Relaxed point defects in Sc4Hf3O12 (P-1)

Each is one defect in a periodic cell, named by the atoms that it adds and removes. Nearby atoms may have rearranged, and its site needn't be the most stable one. Unless it was free, the lattice is the bulk crystal's, which may come from another functional.

Hf in place of one O atom (Hf19O71Sc24, charge -1, atomic moments summing to 0.7 μB), loosely relaxed in r2SCAN:
114
Lattice="-7.1892 6.068 -0.0024 1.984 2.3596 -11.8184 -4.0895 -12.127 0.0025" pbc="T T T"
O -2.864 -8.804 -11.402
O -3.903 -2.732 -11.398
O -7.857 -1.273 -11.36
O -1.669 -1.301 -11.382
O -4.936 3.325 -11.387
O -2.742 4.769 -11.392
Sc -5.793 -1.896 -11.18
Sc 0.362 -1.928 -11.168
Sc -0.668 4.153 -11.167
O -5.962 -4.452 -10.835
O -0.792 1.582 -10.765
Hf -3.905 -4.782 -10.718
Hf -4.919 1.3 -10.692
Hf 1.251 1.282 -10.732
O -6.975 1.578 -10.73
O -3.411 -6.619 -9.947
O -4.518 -0.54 -9.945
O -5.506 5.527 -9.949
Sc -1.706 -7.792 -9.674
Sc -2.782 -1.684 -9.735
Sc -3.784 4.299 -9.698
O -8.652 -3.843 -9.448
O -2.488 -3.824 -9.436
O -3.498 2.213 -9.446
O -6.382 -2.308 -9.204
O -0.203 -2.282 -9.177
O -1.265 3.784 -9.211
Hf -6.734 -4.289 -8.942
Hf -1.563 1.806 -8.874
Hf -7.723 1.796 -8.829
O -4.764 -4.82 -8.579
O -7.012 -6.314 -8.526
O -1.888 -0.204 -8.517
O -7.965 -0.239 -8.435
O -5.754 1.346 -8.422
O 0.4 1.306 -8.43
Sc -5.569 -0.763 -8.055
Sc -6.521 5.31 -8.084
Sc -4.457 -6.855 -8.037
O -3.742 -1.813 -7.816
O -4.756 4.146 -7.774
O -2.729 -8.045 -7.74
Sc -3.441 -3.769 -7.467
O -7.365 -4.234 -6.997
Sc -9.549 -3.887 -7.028
O -1.265 -3.901 -6.954
O -2.351 1.971 -6.978
Sc -4.471 2.255 -7.029
Hf -7.607 -6.638 -6.589
Hf -2.544 -0.566 -6.572
Hf -8.625 -0.886 -6.539
O -6.532 -1.482 -6.385
O -0.479 -1.105 -6.379
O -4.4 0.234 -6.352
O -5.592 -7.343 -6.344
O -5.392 6.264 -6.341
O -3.899 -9.911 -5.52
O -4.736 -4.016 -5.471
O -5.904 2.228 -5.454
O -8.689 -2.653 -5.423
O -2.621 -2.263 -5.41
O -3.672 3.705 -5.434
Hf -0.48 -2.87 -5.313
Hf -2.567 -4.724 -5.217
Hf -6.647 -3.248 -5.246
Hf -1.71 2.923 -5.231
O -7.031 -5.592 -4.868
O -7.865 0.276 -4.912
O -1.868 0.553 -4.867
Sc -5.844 0.086 -4.809
Sc 0.301 0.228 -4.786
Sc -4.935 -6.04 -4.585
O -4.661 -7.938 -3.964
O -5.552 -1.788 -4.03
O -6.561 4.405 -4.001
Sc -2.819 -8.895 -3.815
Sc -3.803 -2.839 -3.681
Sc -4.789 3.122 -3.741
O -1.281 -3.574 -3.512
O -9.692 -4.927 -3.417
O -4.583 1.009 -3.386
O -7.225 -3.552 -3.285
O -2.418 2.588 -3.301
O -3.613 -4.976 -3.234
Hf -7.77 -5.487 -2.935
Hf -8.746 0.429 -2.913
Hf -2.617 0.569 -2.93
O -8.053 -7.485 -2.584
O -8.975 -1.549 -2.566
O -2.781 -1.438 -2.56
O -5.821 -5.962 -2.379
O -0.671 0.185 -2.402
O -6.803 0.104 -2.349
Sc -0.478 -1.973 -2.178
Sc -5.575 -8.05 -2.077
Sc -6.569 -1.978 -2.109
O -3.816 -9.205 -1.851
O -5.89 2.882 -1.903
O -4.807 -3.106 -1.795
Hf -4.384 -5.003 -1.152
O -8.535 -5.221 -1.073
Hf -10.577 -4.967 -1.123
O -3.386 0.785 -1.055
Hf -5.448 1.048 -1.118
O -2.344 -5.356 -1.02
Sc -8.692 -7.907 -0.648
Sc -9.682 -1.811 -0.606
Sc -3.518 -1.819 -0.61
O -6.47 5.1 -0.455
O -6.614 -8.506 -0.393
O -4.407 -7.036 -0.412
O -7.618 -2.409 -0.398
O -1.451 -2.45 -0.432
O -5.4 -0.957 -0.376

Hf in place of one O atom (Hf19O71Sc24, charge -3, atomic moments summing to 0.7 μB), loosely relaxed in r2SCAN:
114
Lattice="-7.1892 6.068 -0.0024 1.984 2.3596 -11.8184 -4.0895 -12.127 0.0025" pbc="T T T"
O -2.861 -8.8 -11.444
O -3.906 -2.732 -11.376
O -7.856 -1.268 -11.369
O -1.669 -1.312 -11.379
O -4.947 3.324 -11.387
O -2.741 4.753 -11.384
Sc -5.795 -1.891 -11.182
Sc 0.357 -1.921 -11.183
Sc -0.652 4.14 -11.165
O -5.966 -4.458 -10.835
Hf 1.274 1.284 -10.803
O -0.77 1.589 -10.775
Hf -3.906 -4.788 -10.7
Hf -4.931 1.307 -10.681
O -6.992 1.581 -10.714
O -5.519 5.541 -9.963
O -3.366 -6.613 -9.933
O -4.531 -0.539 -9.937
Sc -8.847 -1.728 -9.651
Sc -2.793 -1.69 -9.73
Sc -3.805 4.3 -9.711
O -8.644 -3.857 -9.5
O -3.479 2.223 -9.485
O -2.487 -3.822 -9.418
O -6.428 -2.299 -9.215
O -0.196 -2.271 -9.176
O -1.233 3.793 -9.211
Hf -6.744 -4.298 -8.943
Hf -1.549 1.823 -8.882
Hf -7.733 1.815 -8.794
O -4.768 -4.814 -8.587
O -7.047 -6.309 -8.548
O -1.894 -0.195 -8.539
O -7.935 -0.223 -8.401
O 0.392 1.318 -8.389
O -5.743 1.367 -8.446
Sc -5.598 -0.752 -8.058
Sc -6.521 5.333 -8.068
Sc -4.395 -6.846 -8.012
O -3.761 -1.811 -7.831
O -4.763 4.146 -7.788
O -2.702 -8.073 -7.733
Sc -3.448 -3.772 -7.429
O -7.362 -4.243 -6.997
Sc -9.572 -3.907 -6.962
O -2.366 2.009 -7.015
Sc -4.494 2.273 -7.014
O -1.268 -3.848 -6.929
Hf -7.611 -6.636 -6.597
Hf -2.556 -0.559 -6.593
Hf -8.637 -0.902 -6.476
O -5.586 -7.34 -6.368
O -6.519 -1.51 -6.385
O -0.492 -1.073 -6.378
O -4.414 0.243 -6.392
O -5.386 6.247 -6.342
O -3.913 -9.92 -5.49
O -4.729 -3.994 -5.465
O -5.894 2.242 -5.464
O -8.677 -2.684 -5.389
O -2.648 -2.212 -5.425
O -3.661 3.715 -5.441
Hf -0.491 -2.811 -5.26
Hf -2.558 -4.78 -5.236
Hf -6.628 -3.26 -5.231
Hf -1.733 2.889 -5.227
O -7.033 -5.602 -4.87
O -7.79 0.304 -4.908
O -1.965 0.634 -4.91
Sc -5.819 0.08 -4.829
Sc 0.222 0.175 -4.681
Sc -4.91 -6.065 -4.646
O -4.733 -7.955 -3.958
O -5.552 -1.785 -4.016
O -6.354 4.381 -4.004
Sc -2.865 -8.837 -3.82
Sc -3.785 -2.868 -3.711
Sc -4.755 3.107 -3.735
O -1.324 -3.584 -3.508
O -9.688 -4.898 -3.36
O -4.606 0.972 -3.368
O -3.62 -5.016 -3.254
O -7.168 -3.578 -3.267
O -2.46 2.574 -3.289
Hf -8.763 0.372 -2.96
Hf -7.768 -5.489 -2.941
Hf -2.634 0.541 -2.949
O -7.98 -7.496 -2.543
O -8.941 -1.603 -2.528
O -2.825 -1.435 -2.548
O -0.663 0.228 -2.471
O -5.826 -5.954 -2.347
Sc -0.514 -1.967 -2.294
O -6.826 0.089 -2.312
Sc -5.641 -8.038 -2.08
Sc -6.559 -1.983 -2.1
O -5.856 2.872 -1.891
O -3.85 -9.177 -1.844
O -4.794 -3.123 -1.797
Hf -4.381 -5.015 -1.163
Hf -10.557 -4.945 -1.168
O -8.514 -5.205 -1.07
O -3.379 0.791 -1.063
Hf -5.448 1.041 -1.131
O -2.348 -5.379 -1.038
Sc -8.699 -7.928 -0.647
Sc -9.69 -1.8 -0.595
Sc -3.515 -1.833 -0.613
O -1.449 -2.453 -0.458
O -6.459 5.124 -0.499
O -6.614 -8.517 -0.361
O -4.414 -7.031 -0.388
O -7.612 -2.404 -0.377
O -5.394 -0.968 -0.369

Hf in place of one Sc atom (Hf37O144Sc47, charge +1), relaxed in r2SCAN:
228
Lattice="-0.9508 -8.4246 11.82 8.2224 -12.133 0.004 9.2947 3.6995 11.8183" pbc="T T T"
O 7.475 -11.162 0.436
O 2.489 -3.641 0.44
O 4.416 -6.833 1.064
O 6.872 -8.976 1.888
Sc 8.623 -10.178 2.133
O 8.889 -12.284 2.388
O 3.919 -4.63 2.631
Hf 3.636 -6.621 2.954
Hf 2.593 -0.555 2.956
O 5.604 -7.115 3.407
O 2.282 -2.575 3.355
Sc 5.855 -9.205 3.769
Sc 4.823 -3.146 3.773
O 7.638 -10.367 4.047
O 6.608 -4.31 4.043
Sc 7.93 -12.266 4.789
Sc 6.897 -6.203 4.801
O 10.063 -12.532 4.878
O 2.876 -6.473 4.874
O 9.036 -6.478 4.874
Hf 8.836 -9.048 5.257
Hf 1.645 -2.98 5.263
O 4.715 -9.736 5.446
O 10.869 -9.74 5.444
O 3.681 -3.672 5.449
O 8.008 -14.306 5.482
O 6.979 -8.242 5.487
O 5.942 -2.177 5.477
O 6.444 -12.312 6.348
O 4.381 -0.186 6.347
O 8.707 -10.819 6.393
O 5.415 -6.251 6.355
O 1.52 -4.753 6.388
O 7.679 -4.76 6.389
Hf 4.579 -11.511 6.562
Hf 10.744 -11.513 6.575
Hf 3.551 -5.448 6.571
Hf 9.713 -5.444 6.566
Sc 6.522 -14.366 7.024
Sc 5.497 -8.293 7.031
Sc 11.66 -8.299 7.022
O 3.365 -8.021 6.963
O 9.511 -8.041 6.97
Sc 4.46 -2.229 7.035
O 2.323 -1.949 6.96
O 6.817 -16.251 7.788
O 5.779 -10.188 7.791
O 11.956 -10.189 7.786
O 4.751 -4.121 7.79
Sc 7.545 -11.364 8.029
Sc 0.375 -5.282 8.06
Sc 6.524 -5.282 8.058
Sc 5.517 0.775 8.057
O 7.809 -13.434 8.426
O 0.633 -7.377 8.423
O 6.79 -7.373 8.444
O 12.938 -7.388 8.427
O 5.755 -1.317 8.428
O 3.961 -11.92 8.479
O 10.113 -11.905 8.489
O 9.088 -5.858 8.491
O 2.92 -5.847 8.485
O 8.04 0.215 8.477
Hf 9.786 -13.928 8.88
Hf 2.593 -7.864 8.876
Hf 8.765 -7.852 8.867
Hf 7.727 -1.808 8.875
O 9.499 -15.918 9.209
O 2.346 -9.869 9.205
O 8.436 -9.867 9.219
O 14.633 -9.866 9.204
O 7.442 -3.801 9.196
O 5.561 -14.332 9.451
O 4.526 -8.277 9.47
O 10.676 -8.29 9.464
O 3.489 -2.202 9.455
O 9.656 -2.208 9.453
Sc 5.829 -16.451 9.694
Sc 4.743 -10.378 9.678
Sc 11.001 -10.389 9.69
Sc 3.756 -4.309 9.695
Sc 9.933 -4.309 9.698
O 7.582 -17.645 9.944
O 12.718 -11.582 9.943
O 5.516 -5.515 9.944
O 11.676 -5.522 9.94
O 6.573 -11.544 9.966
Hf 6.946 -13.431 10.699
Hf -0.232 -7.354 10.711
Hf 12.082 -7.359 10.711
Hf 5.919 -7.347 10.709
Hf 4.901 -1.294 10.706
Hf 11.052 -1.287 10.712
O 8.995 -13.684 10.767
O 7.974 -7.767 10.791
O 1.822 -7.653 10.763
O 14.131 -7.657 10.765
O 6.952 -1.596 10.764
Sc 8.879 -16.309 11.187
Sc 1.69 -10.233 11.187
Hf 7.842 -10.202 11.162
Sc 14.015 -10.24 11.188
Sc 6.819 -4.161 11.176
Sc 12.973 -4.176 11.184
O 6.982 -15.455 11.393
O 3.755 -10.839 11.406
O 9.873 -10.827 11.364
O 5.965 -9.413 11.423
O 12.105 -9.411 11.409
O 2.713 -4.784 11.393
O 8.874 -4.797 11.382
O 4.915 -3.332 11.393
O 11.073 -3.335 11.394
O 7.841 1.276 11.39
O 5.508 -13.509 12.25
O 7.682 -11.991 12.245
O 4.46 -7.469 12.246
O 6.667 -6.016 12.239
O 8.724 -18.135 12.259
O 11.646 -13.522 12.25
O 13.849 -12.078 12.254
O 10.598 -7.472 12.253
O 12.807 -6.012 12.255
O 9.584 -1.395 12.251
Sc 3.592 -12.686 12.469
Sc 9.757 -12.698 12.472
Sc 2.555 -6.619 12.464
Sc 8.72 -6.602 12.464
Sc 14.87 -6.626 12.466
Sc 7.685 -0.555 12.464
Hf 5.513 -15.564 12.94
Hf 11.668 -15.566 12.94
O 9.614 -15.253 12.879
Hf 16.793 -9.506 12.939
O 8.557 -9.267 12.889
O 2.414 -9.201 12.889
O 14.74 -9.208 12.887
Hf 9.608 -3.433 12.938
O 7.555 -3.149 12.883
Hf 4.456 -9.501 12.976
Hf 10.646 -9.495 12.955
O 4.893 -11.343 13.714
O 11.039 -11.347 13.687
O 3.86 -5.276 13.698
O 10.012 -5.278 13.701
O 8.979 0.788 13.707
Sc 5.61 -6.471 13.949
Sc 6.644 -12.535 13.967
Sc 12.809 -12.546 13.953
Sc 11.766 -6.471 13.958
Sc 10.732 -0.409 13.955
O 13.068 -14.651 14.195
O 6.911 -14.641 14.194
O 5.883 -8.576 14.196
O 12.035 -8.582 14.194
O 11.002 -2.518 14.195
O 9.106 -13.049 14.432
O 1.933 -6.989 14.446
O 8.106 -7.002 14.434
O 14.245 -6.996 14.448
O 7.054 -0.93 14.443
Hf 8.839 -15.051 14.77
Hf 7.801 -8.982 14.795
Hf 13.969 -8.988 14.773
Hf 6.777 -2.922 14.768
O 8.515 -17.067 15.165
O 10.807 -15.543 15.215
O 7.485 -11.003 15.177
O 13.634 -11.007 15.166
O 3.626 -9.474 15.205
O 9.78 -9.473 15.207
O 15.929 -9.483 15.228
O 6.459 -4.946 15.159
O 12.608 -4.942 15.167
O 8.744 -3.413 15.223
Sc 11.065 -17.635 15.586
Sc 10.027 -11.568 15.584
Sc 16.185 -11.576 15.589
Sc 8.997 -5.502 15.587
O 11.799 -12.735 15.854
O 4.621 -6.667 15.856
O 10.776 -6.666 15.862
O 9.741 -0.605 15.863
Sc 12.101 -14.627 16.61
Sc 4.908 -8.555 16.619
Sc 11.067 -8.558 16.617
Sc 10.033 -2.498 16.617
O 14.235 -14.907 16.69
O 7.044 -8.83 16.695
O 13.199 -8.833 16.689
Hf 6.85 -11.409 17.086
Hf 13.005 -11.412 17.076
Hf 5.822 -5.338 17.073
Hf 11.976 -5.338 17.08
O 12.181 -16.67 17.293
O 8.888 -12.106 17.258
O 15.039 -12.107 17.262
O 11.144 -10.604 17.29
O 7.854 -6.035 17.259
O 10.115 -4.54 17.299
O 10.615 -14.684 18.167
O 12.877 -13.187 18.198
O 9.584 -8.612 18.164
O 5.693 -7.113 18.199
O 11.848 -7.116 18.205
O 8.551 -2.548 18.169
Hf 14.913 -13.882 18.387
Hf 7.728 -7.803 18.39
Sc 9.667 -10.656 18.847
O 7.535 -10.389 18.775
O 13.685 -10.389 18.771
O 6.497 -4.32 18.773
Sc 8.632 -4.59 18.85
O 9.96 -12.551 19.604
O 8.929 -6.485 19.605
Sc 11.741 -13.721 19.878
Sc 10.704 -7.65 19.878
O 10.96 -9.74 20.235
O 14.277 -14.279 20.298
Hf 13.96 -16.3 20.697
Hf 12.917 -10.241 20.689
O 12.644 -12.229 21.02
O 7.667 -4.569 21.268
Sc 7.934 -6.675 21.513
O 9.694 -7.873 21.759
O 12.155 -10.007 22.579
O 14.077 -13.215 23.212
O 9.087 -5.694 23.215

Sc in place of one Hf atom (Hf35O144Sc49, charge -1), relaxed in r2SCAN:
228
Lattice="-0.9508 -8.4246 11.82 8.2224 -12.133 0.004 9.2947 3.6995 11.8183" pbc="T T T"
O 7.478 -11.17 0.422
O 2.49 -3.644 0.427
O 4.408 -6.846 1.053
O 6.886 -8.981 1.874
Sc 8.651 -10.168 2.16
O 8.913 -12.297 2.363
O 3.928 -4.635 2.619
Hf 3.644 -6.628 2.944
Hf 2.611 -0.569 2.943
O 2.288 -2.589 3.333
O 5.609 -7.116 3.378
Sc 5.912 -9.216 3.777
Sc 4.839 -3.149 3.762
O 7.626 -10.405 4.01
O 6.61 -4.313 4.038
Sc 7.948 -12.249 4.808
O 9.035 -6.38 4.835
Sc 6.912 -6.221 4.789
O 10.089 -12.575 4.87
O 2.881 -6.466 4.864
Sc 8.847 -9.072 5.264
Hf 1.656 -2.971 5.25
O 4.711 -9.749 5.424
O 3.69 -3.675 5.434
O 8.015 -14.314 5.479
O 10.904 -9.76 5.463
O 6.961 -8.237 5.452
O 5.954 -2.183 5.477
O 6.435 -12.327 6.345
O 5.417 -6.245 6.344
O 4.389 -0.194 6.349
O 8.723 -10.9 6.393
O 1.524 -4.753 6.378
O 7.678 -4.757 6.398
Hf 4.588 -11.51 6.564
Hf 10.741 -11.505 6.561
Hf 9.711 -5.489 6.573
Hf 3.559 -5.446 6.562
O 3.373 -8.025 6.947
O 9.548 -7.937 6.947
Sc 6.534 -14.36 7.027
Sc 5.529 -8.299 6.985
Sc 11.641 -8.301 7.004
Sc 4.467 -2.231 7.027
O 2.334 -1.981 6.96
O 6.828 -16.254 7.783
O 5.786 -10.187 7.775
O 11.956 -10.184 7.797
O 4.757 -4.125 7.784
Sc 7.569 -11.356 8.041
Sc 0.388 -5.286 8.055
Sc 6.538 -5.295 8.058
Sc 5.496 0.778 8.053
O 7.828 -13.446 8.418
O 0.641 -7.377 8.409
O 6.785 -7.388 8.416
O 12.945 -7.385 8.419
O 5.758 -1.315 8.421
O 3.959 -11.916 8.475
O 10.147 -11.927 8.497
O 2.927 -5.852 8.473
O 9.062 -5.841 8.5
O 8.052 0.213 8.474
Hf 8.764 -7.873 8.848
Hf 9.797 -13.934 8.875
Hf 2.609 -7.874 8.865
Hf 7.724 -1.808 8.871
O 9.514 -15.933 9.204
O 2.316 -9.864 9.188
O 8.477 -9.865 9.182
O 14.64 -9.869 9.198
O 7.429 -3.793 9.201
O 5.566 -14.34 9.444
O 9.654 -2.214 9.446
O 4.523 -8.277 9.473
O 10.681 -8.28 9.465
O 3.503 -2.212 9.455
Sc 5.841 -16.447 9.694
Sc 4.807 -10.38 9.686
Sc 10.965 -10.385 9.693
Sc 3.767 -4.315 9.691
Sc 9.926 -4.322 9.688
O 7.589 -17.651 9.935
O 6.554 -11.581 9.934
O 12.723 -11.583 9.947
O 5.52 -5.52 9.939
O 11.68 -5.522 9.937
Hf 6.963 -13.42 10.703
Hf -0.225 -7.355 10.709
Hf 5.936 -7.359 10.705
Hf 12.087 -7.362 10.705
Hf 4.902 -1.292 10.708
Hf 11.055 -1.294 10.701
O 9.013 -13.714 10.758
O 1.83 -7.655 10.755
O 7.986 -7.652 10.752
O 14.141 -7.656 10.757
O 6.956 -1.58 10.76
Sc 8.888 -16.305 11.184
Sc 1.7 -10.234 11.171
Sc 7.857 -10.235 11.168
Sc 14.014 -10.238 11.181
Sc 6.818 -4.177 11.18
Sc 12.976 -4.182 11.173
O 6.986 -15.466 11.386
O 3.757 -10.855 11.379
O 9.91 -10.851 11.389
O 5.957 -9.401 11.394
O 12.114 -9.402 11.399
O 2.723 -4.788 11.386
O 8.877 -4.79 11.387
O 4.924 -3.334 11.395
O 11.077 -3.337 11.39
O 7.846 1.28 11.384
O 8.73 -18.14 12.247
O 5.494 -13.525 12.241
O 11.657 -13.521 12.249
O 7.691 -12.066 12.247
O 4.463 -7.461 12.249
O 12.817 -6.01 12.25
O 9.586 -1.398 12.242
O 13.856 -12.07 12.259
O 10.619 -7.462 12.251
O 6.66 -6.009 12.257
Sc 3.599 -12.685 12.459
Sc 9.748 -12.693 12.465
Sc 2.563 -6.621 12.458
Sc 8.717 -6.627 12.458
Sc 14.878 -6.627 12.466
Sc 7.689 -0.551 12.461
Hf 5.513 -15.568 12.934
Hf 11.669 -15.566 12.942
O 9.627 -15.259 12.869
Hf 4.487 -9.506 12.931
Hf 10.64 -9.505 12.936
Hf 16.799 -9.501 12.94
O 2.437 -9.218 12.875
O 8.585 -9.206 12.88
O 14.744 -9.206 12.883
Hf 9.608 -3.441 12.932
O 7.557 -3.143 12.879
O 4.9 -11.345 13.698
O 11.051 -11.341 13.704
O 3.85 -5.275 13.701
O 10.014 -5.28 13.701
O 8.987 0.785 13.697
Sc 6.659 -12.55 13.95
Sc 5.596 -6.475 13.949
Sc 11.772 -6.482 13.948
Sc 10.737 -0.417 13.944
Sc 12.803 -12.537 13.951
O 6.917 -14.652 14.171
O 13.078 -14.645 14.19
O 5.883 -8.581 14.185
O 12.038 -8.588 14.196
O 11.004 -2.519 14.187
O 9.122 -13.053 14.429
O 1.947 -7.008 14.435
O 8.1 -6.998 14.445
O 14.238 -6.991 14.442
O 7.069 -0.93 14.443
Hf 8.838 -15.072 14.773
Hf 7.808 -8.988 14.768
Hf 13.975 -8.981 14.771
Hf 6.78 -2.921 14.764
O 8.566 -17.07 15.136
O 10.822 -15.528 15.209
O 7.487 -11.008 15.168
O 13.648 -11.007 15.163
O 3.631 -9.485 15.217
O 9.775 -9.484 15.221
O 15.938 -9.484 15.216
O 6.451 -4.942 15.158
O 12.579 -4.936 15.157
O 8.747 -3.416 15.22
Sc 11.019 -17.627 15.587
Sc 10.022 -11.581 15.583
Sc 16.193 -11.567 15.585
Sc 9.002 -5.509 15.583
O 11.814 -12.731 15.858
O 4.616 -6.671 15.858
O 10.776 -6.676 15.858
O 9.748 -0.605 15.854
Sc 12.107 -14.626 16.608
Sc 4.91 -8.561 16.616
Sc 11.07 -8.569 16.61
Sc 10.043 -2.496 16.61
O 14.245 -14.895 16.686
O 7.048 -8.82 16.683
O 13.204 -8.842 16.688
Hf 6.86 -11.428 17.081
Hf 13.012 -11.406 17.072
Hf 5.814 -5.347 17.066
Hf 11.979 -5.345 17.071
O 12.188 -16.662 17.282
O 8.893 -12.099 17.269
O 15.05 -12.103 17.258
O 11.154 -10.607 17.297
O 7.856 -6.035 17.256
O 10.12 -4.541 17.294
O 10.644 -14.663 18.158
O 12.893 -13.179 18.201
O 9.585 -8.618 18.162
O 5.694 -7.114 18.202
O 11.847 -7.121 18.197
O 8.557 -2.55 18.161
Hf 14.921 -13.875 18.384
Hf 7.727 -7.811 18.38
Sc 9.664 -10.671 18.841
O 7.531 -10.38 18.771
O 13.69 -10.397 18.773
Sc 8.634 -4.592 18.846
O 6.498 -4.321 18.766
O 9.96 -12.558 19.606
O 8.93 -6.486 19.596
Sc 11.74 -13.719 19.869
Sc 10.706 -7.656 19.869
O 10.962 -9.746 20.234
O 14.291 -14.28 20.295
Hf 13.961 -16.3 20.689
Hf 12.931 -10.237 20.688
O 12.646 -12.228 21.012
O 7.673 -4.57 21.258
Sc 7.938 -6.674 21.506
O 9.693 -7.88 21.75
O 12.155 -10.013 22.574
O 14.081 -13.221 23.202
O 9.094 -5.698 23.205
